Relaxed crystal structures

InS (P4122), relaxed in r2SCAN+rVV10:
{"group": "P4_122", "cell": {"a": 4.039, "c": 22.089}, "sites": [["In", "8d", 0.0027, 0.4121, 0.1892], ["S", "8d", 0.0029, 0.4975, 0.4239]]}

In2SeS (P4/nmm), relaxed in r2SCAN+rVV10:
{"group": "P4/nmm", "origin": 2, "cell": {"a": 4.056, "c": 11.34}, "sites": [["In", "2c", 0.25, 0.25, 0.1215], ["In", "2c", 0.25, 0.25, 0.3675], ["S", "2c", 0.25, 0.25, 0.901], ["Se", "2c", 0.25, 0.25, 0.6029]]}

In2SeS (Pmma), relaxed in r2SCAN+rVV10:
{"group": "Pmma", "cell": {"a": 22.313, "b": 4.061, "c": 4.235}, "sites": [["In", "4i", 0.0586, 0, 0.111], ["Se", "4i", 0.1743, 0, 0.9879], ["S", "4j", 0.0741, 0.5, 0.4899], ["In", "4j", 0.1871, 0.5, 0.528]]}

In2SeS (C2), relaxed in r2SCAN+rVV10:
{"group": "C2", "cell": {"a": 5.81, "b": 5.952, "c": 22.234, "beta": 89.8}, "sites": [["In", "4c", 0.224, 0.3182, 0.0669], ["In", "4c", 0.2736, 0.2235, 0.1898], ["In", "4c", 0.3012, 0.7003, 0.319], ["In", "4c", 0.2051, 0.8212, 0.4372], ["Se", "4c", 0.2447, 0.7728, 0.0517], ["Se", "4c", 0.2474, 0.7691, 0.203], ["S", "4c", 0.2463, 0.2703, 0.303], ["S", "4c", 0.25, 0.2536, 0.4518]]}

In2SeS (C2/c), relaxed in r2SCAN+rVV10:
{"group": "C2/c", "cell": {"a": 5.964, "b": 5.803, "c": 22.232, "beta": 90.6}, "sites": [["In", "8f", 0.0628, 0.0507, 0.0589], ["In", "8f", 0.0466, 0.5044, 0.1882], ["S", "8f", 0.9933, 0.4963, 0.0749], ["Se", "8f", 0.9991, 0.9935, 0.1748]]}
